Relaxed surfaces of CaNiSn3 (I4mm)

Miller indices refer to the conventional cell with roughly a = 4.7 Å, c = 10.4 Å. A slab's termination, or an adsorbate's site, needn't be the most stable one. Unless it was free, the lattice is the bulk crystal's, which may come from another functional.

A (101) slab (8 Ca, 8 Ni and 24 Sn atoms), relaxed in r2SCAN with the first 22 atoms held:
40
Lattice="6.3555 0 0 -2.9183 8.693 0 0 0 32.1921" pbc="T T F"
Ca 4.582 0.701 11.803
Ca -0.055 5.048 11.803
Sn 1.443 1.943 12.894
Sn 3.161 6.289 12.894
Sn 4.006 3.442 13.683
Sn -0.631 7.788 13.683
Ni -0.258 2.615 14.651
Ni 1.46 6.962 14.651
Sn 6.08 0.109 15.041
Sn 1.443 4.456 15.041
Ca 2.863 1.381 16.096
Ca -1.774 5.727 16.096
Sn -0.276 2.622 17.187
Sn 1.443 6.969 17.187
Sn 2.288 4.121 17.976
Sn -2.349 8.468 17.976
Ni 4.379 3.295 18.944
Ni -0.258 7.641 18.944
Sn 4.361 0.789 19.334
Sn -0.276 5.135 19.334
Ca 1.145 2.06 20.389
Ca 2.863 6.407 20.389
Ca 6.344 0.029 8.178
Sn 3.122 1.248 8.493
Sn -1.538 5.659 8.487
Sn -0.773 2.91 9.357
Sn 0.952 7.063 9.356
Ni 1.329 1.914 10.325
Ni 3.125 6.371 10.355
Sn 3.01 3.826 10.666
Sn -1.432 8.111 10.85
Sn -0.19 7.643 21.435
Sn 4.292 3.288 21.465
Sn 0.374 4.616 22.449
Sn 5.228 0.654 22.464
Ni -1.924 8.314 23.019
Ni 2.634 4.075 23.08
Sn 2.439 1.597 23.626
Sn 4.253 5.899 23.696
Ca 1.107 7.062 24.22

A (101) slab (4 Ca, 4 Ni and 12 Sn atoms), relaxed in r2SCAN with the first 10 atoms held:
20
Lattice="4.6739 0 0 -2.337 5.9103 0 0 0 31.101" pbc="T T F"
Sn 2.337 0.627 11.803
Sn 0 2.46 12.592
Ni 0 4.708 13.56
Sn 2.337 5.614 13.95
Ca 2.337 2.155 15.005
Sn 0 4.69 16.096
Sn 0 0.612 16.885
Ni 0 2.86 17.853
Sn 2.337 3.766 18.243
Ca 2.337 0.307 19.298
Sn 2.337 2.367 7.511
Sn 0 4.163 8.262
Ni 2.337 0.501 9.311
Sn 0 1.438 9.614
Ca 2.337 4.013 10.771
Sn 0 2.799 20.374
Sn 2.337 4.713 21.169
Ni 0 1.054 22.132
Sn 2.337 1.84 22.759
Ca 0 4.291 23.187

A (100) slab (6 Ca, 6 Ni and 18 Sn atoms), relaxed in r2SCAN:
30
Lattice="4.6739 0 0 0 10.8573 0 0 0 26.7048" pbc="T T F"
Sn 2.337 2.656 7.26
Sn 0 4.636 7.284
Sn 2.337 8.029 7.562
Ni 0 7.041 7.846
Ca 0 10.751 7.845
Ni 2.337 1.737 9.712
Sn 0 2.773 9.693
Ca 2.337 5.373 9.734
Sn 2.337 10.126 9.94
Sn 0 8.144 10.013
Sn 2.337 2.738 12.051
Sn 0 4.73 12.089
Ni 0 7.167 12.34
Sn 2.337 8.157 12.322
Ca 0 10.833 12.263
Ni 2.337 1.739 14.365
Sn 0 2.728 14.383
Ca 2.337 5.405 14.441
Sn 2.337 10.158 14.616
Sn 0 8.167 14.654
Sn 2.337 2.716 16.692
Sn 0 4.698 16.764
Ni 0 7.165 16.993
Sn 2.337 8.202 17.012
Ca 0 10.801 16.971
Ni 2.337 1.612 18.859
Ca 2.337 5.322 18.86
Sn 0 2.6 19.143
Sn 0 8.084 19.445
Sn 2.337 10.065 19.421

A (112) slab (6 Ca, 6 Ni and 18 Sn atoms), relaxed in r2SCAN with the first 10 atoms held:
30
Lattice="6.3555 0 0 0 6.6099 0 0 0 30.4077" pbc="T T F"
Sn 0.569 0 13.156
Sn 4.361 1.652 13.53
Ca 1.145 3.305 13.506
Sn 4.361 4.957 13.53
Ni 2.66 0 14.429
Sn 5.206 3.305 15.979
Ca 5.782 0 16.329
Sn 2.642 1.652 16.353
Sn 2.642 4.957 16.353
Ni 0.941 3.305 17.252
Sn 3.786 0 7.463
Sn 1.373 1.672 7.828
Sn 1.373 4.938 7.828
Ca 4.621 3.305 8.195
Ni 5.929 0 8.739
Sn 2.246 3.305 10.316
Sn 6.09 1.617 10.715
Sn 6.09 4.993 10.715
Ca 2.895 0 10.773
Ni 4.38 3.305 11.569
Sn 3.495 0 18.78
Sn 0.967 1.705 19.206
Sn 0.967 4.905 19.206
Ca 4.093 3.305 19.287
Ni 5.652 0 19.898
Ca 2.441 0 21.767
Sn 5.578 1.498 21.999
Sn 1.565 3.305 22.017
Sn 5.578 5.112 21.999
Ni 3.953 3.305 22.191

A (001) slab (3 Ca, 3 Ni and 9 Sn atoms), relaxed in r2SCAN with the first 5 atoms held:
15
Lattice="4.6739 0 0 0 4.6739 0 0 0 29.5321" pbc="T T F"
Ni 2.337 2.337 12.939
Sn 2.337 0 13.924
Sn 0 2.337 13.924
Sn 0 0 15.919
Ca 2.337 2.337 16.593
Ni 0 0 7.767
Sn 2.337 0 8.432
Sn 0 2.337 8.432
Sn 2.337 2.337 10.472
Ca 0 0 11.155
Ni 0 0 18.394
Sn 2.337 0 19.363
Sn 0 2.337 19.363
Sn 2.337 2.337 21.514
Ca 0 0 21.664

A (213) slab (6 Ca, 6 Ni and 18 Sn atoms), relaxed in r2SCAN with the first 13 atoms held:
30
Lattice="6.3555 0 0 1.7186 10.3089 0 0 0 25.4052" pbc="T T F"
Ni 7.816 9.292 10.637
Ca 4.582 2.415 10.655
Sn 1.443 3.998 11.13
Sn 4.006 5.689 11.223
Sn 1.443 7.176 12.035
Ni 6.097 5.341 12.447
Ca 4.582 8.772 12.465
Sn 6.08 0.046 12.94
Sn 2.288 1.738 13.033
Sn 6.08 3.225 13.845
Ni 4.379 1.389 14.257
Ca 2.863 4.82 14.275
Sn 6.08 6.403 14.75
Sn 3.103 1.667 7.48
Sn 5.545 3.272 7.621
Sn 3.16 4.863 8.373
Ni 1.358 3.082 8.806
Ca 6.344 6.305 9.104
Sn 3.186 7.937 9.266
Sn 5.734 9.733 9.267
Sn 1.379 0.864 10.094
Sn 2.322 8.166 14.82
Ca 1.225 0.932 15.908
Ni 4.465 7.868 15.903
Sn 6.143 9.681 15.854
Sn 4.243 2.358 16.596
Sn 6.64 3.97 16.962
Ni 2.685 4.142 17.189
Sn 4.39 5.902 17.456
Ca 1.213 6.978 17.479
